Relaxed crystal structures

Zn2Sc2O5 (P63/mmc), relaxed in r2SCAN:
{"group": "P6_3/mmc", "cell": {"a": 3.332, "c": 22.742}, "sites": [["Zn", "4f", "1/3", "2/3", 0.6291], ["Sc", "2a", 0, 0, 0], ["Sc", "2b", 0, 0, 0.25], ["O", "2c", "1/3", "2/3", 0.25], ["O", "4e", 0, 0, 0.1557], ["O", "4f", "1/3", "2/3", 0.5434]]}

Zn2Sc2O5 (Pnnm), relaxed in r2SCAN:
{"group": "Pnnm", "cell": {"a": 5.199, "b": 12.4, "c": 3.184}, "sites": [["Zn", "4g", 0.2549, 0.4475, 0], ["Sc", "4g", 0.1968, 0.1694, 0], ["O", "2a", 0, 0, 0], ["O", "4g", 0.1016, 0.6017, 0], ["O", "4g", 0.4317, 0.302, 0]]}

Zn2Sc2O5 (C2/c), relaxed in r2SCAN:
{"group": "C2/c", "cell": {"a": 15.195, "b": 5.379, "c": 5.702, "beta": 109.33}, "sites": [["Sc", "8f", 0.0561, 0.7451, 0.5242], ["Zn", "8f", 0.1915, 0.7956, 0.2531], ["O", "4e", 0, 0.0489, 0.25], ["O", "8f", 0.0793, 0.5971, 0.1889], ["O", "8f", 0.1904, 0.879, 0.6166]]}

Zn2Sc2O5 (Pc), relaxed in r2SCAN:
{"group": "Pc", "cell": {"a": 28.376, "b": 5.421, "c": 5.474, "beta": 87.98}, "sites": [["Sc", "2a", 0.0406, 0.736, 0.302], ["Sc", "2a", 0.0997, 0.7562, 0.7388], ["Sc", "2a", 0.1779, 0.2521, 0.8223], ["Sc", "2a", 0.2367, 0.2475, 0.262], ["Sc", "2a", 0.3153, 0.7478, 0.3486], ["Sc", "2a", 0.374, 0.7515, 0.7886], ["Sc", "2a", 0.4526, 0.2545, 0.8737], ["Sc", "2a", 0.5109, 0.2373, 0.3151], ["Zn", "2a", 0.5795, 0.3076, 0.9108], ["Zn", "2a", 0.6351, 0.8199, 0.9026], ["Zn", "2a", 0.6922, 0.327, 0.8905], ["Zn", "2a", 0.7487, 0.829, 0.8789], ["Zn", "2a", 0.8055, 0.3293, 0.8681], ["Zn", "2a", 0.8621, 0.8274, 0.8577], ["Zn", "2a", 0.919, 0.3216, 0.8468], ["Zn", "2a", 0.9763, 0.8044, 0.832], ["O", "2a", 0.0287, 0.6157, 0.6703], ["O", "2a", 0.0695, 0.0454, 0.5188], ["O", "2a", 0.1109, 0.5987, 0.3727], ["O", "2a", 0.1664, 0.0995, 0.1859], ["O", "2a", 0.2073, 0.5443, 0.0414], ["O", "2a", 0.2484, 0.104, 0.8957], ["O", "2a", 0.3034, 0.6035, 0.7146], ["O", "2a", 0.3444, 0.0442, 0.569], ["O", "2a", 0.3856, 0.6001, 0.4244], ["O", "2a", 0.4406, 0.0996, 0.2391], ["O", "2a", 0.483, 0.5447, 0.0935], ["O", "2a", 0.5221, 0.1075, 0.9472], ["O", "2a", 0.58, 0.3561, 0.2824], ["O", "2a", 0.6359, 0.8427, 0.2648], ["O", "2a", 0.6921, 0.3355, 0.2539], ["O", "2a", 0.7487, 0.8332, 0.2426], ["O", "2a", 0.8053, 0.333, 0.2318], ["O", "2a", 0.8619, 0.8349, 0.2213], ["O", "2a", 0.9181, 0.3403, 0.2105], ["O", "2a", 0.9746, 0.8509, 0.1993]]}

Zn2Sc2O5 (Pnma), relaxed in r2SCAN:
{"group": "Pnma", "cell": {"a": 11.402, "b": 3.327, "c": 22.945}, "sites": [["Sc", "4c", 0.1259, 0.25, -0.0039], ["Sc", "4c", 0.3759, 0.75, -0.0006], ["Sc", "4c", 0.9596, 0.25, 0.1364], ["Sc", "4c", 0.1316, 0.25, 0.2502], ["Zn", "4c", 0.2171, 0.75, 0.1265], ["Zn", "4c", 0.4592, 0.25, 0.1271], ["Zn", "4c", 0.6984, 0.75, 0.1303], ["Zn", "4c", 0.3848, 0.75, 0.2388], ["O", "4c", 0.9645, 0.25, 0.0455], ["O", "4c", 0.2065, 0.75, 0.041], ["O", "4c", 0.4582, 0.25, 0.0429], ["O", "4c", 0.704, 0.75, 0.0442], ["O", "4c", 0.8693, 0.75, 0.1404], ["O", "4c", 0.1352, 0.25, 0.1537], ["O", "4c", 0.3814, 0.75, 0.1523], ["O", "4c", 0.6209, 0.25, 0.1576], ["O", "4c", 0.9581, 0.25, 0.2344], ["O", "4c", 0.2193, 0.75, 0.2515]]}

Zn2Sc2O5 (P21/c), relaxed in r2SCAN:
{"group": "P2_1/c", "cell": {"a": 28.393, "b": 5.418, "c": 5.532, "beta": 87.93}, "sites": [["Sc", "4e", 0.0393, 0.4979, 0.7942], ["Sc", "4e", 0.0974, 0.5014, 0.2337], ["Sc", "4e", 0.176, 0.0045, 0.3207], ["Sc", "4e", 0.2337, 0.9872, 0.7613], ["Zn", "4e", 0.3021, 0.0581, 0.3587], ["Zn", "4e", 0.3572, 0.5704, 0.3506], ["Zn", "4e", 0.4142, 0.0772, 0.3386], ["Zn", "4e", 0.4692, 0.5825, 0.3222], ["O", "4e", 0.0274, 0.3523, 0.1581], ["O", "4e", 0.0682, 0.7953, 0.0145], ["O", "4e", 0.1092, 0.3491, 0.8715], ["O", "4e", 0.1639, 0.8486, 0.6842], ["O", "4e", 0.2062, 0.2959, 0.5404], ["O", "4e", 0.245, 0.856, 0.3963], ["O", "4e", 0.3027, 0.107, 0.7272], ["O", "4e", 0.3581, 0.5934, 0.7098], ["O", "4e", 0.414, 0.0873, 0.6981], ["O", "4e", 0.4694, 0.5869, 0.6889]]}

Zn2Sc2O5 (P21), relaxed in r2SCAN:
{"group": "P2_1", "cell": {"a": 28.464, "b": 5.308, "c": 5.63, "beta": 87.68}, "sites": [["Sc", "2a", 0.0393, 0.4991, 0.5467], ["Sc", "2a", 0.0393, 0.0015, 0.046], ["Sc", "2a", 0.0977, 0.5027, 0.9803], ["Sc", "2a", 0.0975, 0.998, 0.4795], ["Sc", "2a", 0.1762, 0.0065, 0.0682], ["Sc", "2a", 0.1761, 0.4951, 0.5695], ["Sc", "2a", 0.2335, 0.9924, 0.5041], ["Sc", "2a", 0.2353, 0.5135, -0.0006], ["Zn", "2a", 0.3032, 0.5874, 0.4478], ["Zn", "2a", 0.3039, 0.0592, 0.1177], ["Zn", "2a", 0.3583, 0.5754, 0.9415], ["Zn", "2a", 0.3611, 0.0884, 0.615], ["Zn", "2a", 0.4154, 0.585, 0.4301], ["Zn", "2a", 0.4159, 0.082, 0.1023], ["Zn", "2a", 0.4715, 0.5833, 0.9207], ["Zn", "2a", 0.4726, 0.084, 0.5909], ["O", "2a", 0.0273, 0.3522, 0.9056], ["O", "2a", 0.0274, 0.1483, 0.4059], ["O", "2a", 0.0685, 0.7995, 0.7635], ["O", "2a", 0.0685, 0.7008, 0.264], ["O", "2a", 0.1094, 0.3477, 0.6234], ["O", "2a", 0.1091, 0.1519, 0.1228], ["O", "2a", 0.1646, 0.8501, 0.4312], ["O", "2a", 0.1643, 0.6503, 0.9309], ["O", "2a", 0.2061, 0.3015, 0.2872], ["O", "2a", 0.2076, 0.2001, 0.7871], ["O", "2a", 0.244, 0.8647, 0.1346], ["O", "2a", 0.2448, 0.6359, 0.6433], ["O", "2a", 0.3063, 0.9762, 0.4591], ["O", "2a", 0.3028, 0.4339, 0.1178], ["O", "2a", 0.3602, 0.9498, 0.9418], ["O", "2a", 0.3586, 0.4624, 0.6081], ["O", "2a", 0.4168, 0.9584, 0.4321], ["O", "2a", 0.4151, 0.4562, 0.0999], ["O", "2a", 0.4722, 0.9576, 0.9213], ["O", "2a", 0.4713, 0.458, 0.5901]]}

Zn2Sc2O5 (Cc), relaxed in r2SCAN:
{"group": "Cc", "cell": {"a": 15.033, "b": 5.417, "c": 5.468, "beta": 109.98}, "sites": [["Sc", "4a", 0.082, 0.7456, 0.303], ["Sc", "4a", 0.2005, 0.7434, 0.8619], ["Zn", "4a", 0.3307, 0.7903, 0.4655], ["Zn", "4a", 0.4439, 0.2939, 0.5698], ["O", "4a", 0.0611, 0.602, 0.6487], ["O", "4a", 0.1405, 0.0453, 0.5842], ["O", "4a", 0.2249, 0.6099, 0.5208], ["O", "4a", 0.3332, 1.1349, 0.6058], ["O", "4a", 0.4446, 0.631, 0.7016]]}

Zn2Sc2O5 (Pca21), relaxed in r2SCAN:
{"group": "Pca2_1", "cell": {"a": 5.414, "b": 28.404, "c": 5.379}, "sites": [["Sc", "4a", 0.4997, 0.0374, 0.03], ["Sc", "4a", 0.5051, 0.0991, 0.4748], ["Sc", "4a", 0.0097, 0.1738, 0.4729], ["Sc", "4a", 0.9856, 0.2347, 0.0274], ["Zn", "4a", 0.0542, 0.2991, 0.5434], ["Zn", "4a", 0.5709, 0.357, 0.5469], ["Zn", "4a", 0.0766, 0.4142, 0.5468], ["Zn", "4a", 0.5785, 0.4714, 0.5465], ["O", "4a", 0.3599, 0.0268, 0.4036], ["O", "4a", 0.7918, 0.0681, 0.2532], ["O", "4a", 0.3548, 0.1096, 0.1045], ["O", "4a", 0.8533, 0.1632, 0.1022], ["O", "4a", 0.2937, 0.2056, 0.2512], ["O", "4a", 0.8678, 0.2457, 0.3988], ["O", "4a", 0.0993, 0.3008, 0.9145], ["O", "4a", 0.5888, 0.3576, 0.9149], ["O", "4a", 0.0836, 0.4144, 0.9149], ["O", "4a", 0.5816, 0.4715, 0.9146]]}
